Relaxed structures: Fd-3m C(110) on Pn-3m Cu2O(110)

3 cells of C(110) on 1 of Cu2O(110), with [1-1-2] along [001]; the film is strained by −2.7% and −2.7% in the plane and +0.4% along its normal. The learned potential PET-MAD placed the film on the substrate, for up to three pairs of terminations. DFT then relaxed up to 6 Å on each side of the interface, with the rest of the substrate held and the rest of the film rigid, and the same atoms of each slab alone.

The strained slab of Fd-3m C(110) alone (C66H6), relaxed in r2SCAN+rVV10:
72
Lattice="4.2398 0 0 0 5.996 0 0 0 26.88" pbc="T T F"
C 3.691 0.001 6.763
C 0.722 0.604 6.763
C 0.864 2.002 6.761
C 2.137 2.598 6.764
C 2.279 3.997 6.762
C 3.55 4.598 6.761
C 1.521 0.036 7.855
C 2.891 0.565 7.855
C 2.938 2.031 7.855
C 0.064 2.567 7.852
C 0.11 4.034 7.853
C 1.479 4.564 7.853
C 3.62 0.049 9.147
C 0.792 0.55 9.147
C 0.79 2.049 9.144
C 2.204 2.545 9.145
C 2.206 4.045 9.146
C 3.619 4.546 9.146
C 1.499 0.05 10.407
C 2.915 0.548 10.407
C 2.913 2.049 10.407
C 0.088 2.547 10.407
C 0.086 4.047 10.407
C 1.502 4.546 10.407
C 3.619 0.05 11.67
C 0.795 0.548 11.67
C 0.793 2.049 11.67
C 2.208 2.547 11.67
C 2.206 4.047 11.67
C 3.622 4.546 11.67
C 1.499 0.05 12.934
C 2.915 0.548 12.934
C 2.913 2.049 12.934
C 0.088 2.547 12.934
C 0.086 4.047 12.934
C 1.502 4.546 12.934
C 3.619 0.05 14.197
C 0.795 0.548 14.197
C 0.793 2.049 14.197
C 2.208 2.547 14.197
C 2.206 4.047 14.197
C 3.622 4.546 14.197
C 1.499 0.05 15.46
C 2.915 0.548 15.46
C 2.913 2.049 15.46
C 0.088 2.547 15.46
C 0.086 4.047 15.46
C 1.502 4.546 15.46
C 3.619 0.05 16.719
C 0.796 0.548 16.719
C 0.793 2.049 16.719
C 2.209 2.547 16.719
C 2.206 4.048 16.719
C 3.622 4.545 16.719
C 1.501 0.05 17.979
C 2.915 0.549 17.98
C 2.914 2.048 17.979
C 0.088 2.548 17.98
C 0.088 4.047 17.979
C 1.501 4.546 17.98
C 3.629 0.044 19.221
C 0.787 0.555 19.221
C 0.803 2.043 19.221
C 2.2 2.554 19.221
C 2.216 4.042 19.221
C 3.613 4.552 19.221
H 1.286 0.204 20.123
H 3.134 0.397 20.124
H 2.699 2.203 20.123
H 0.308 2.395 20.124
H 4.112 4.202 20.123
H 1.721 4.394 20.124
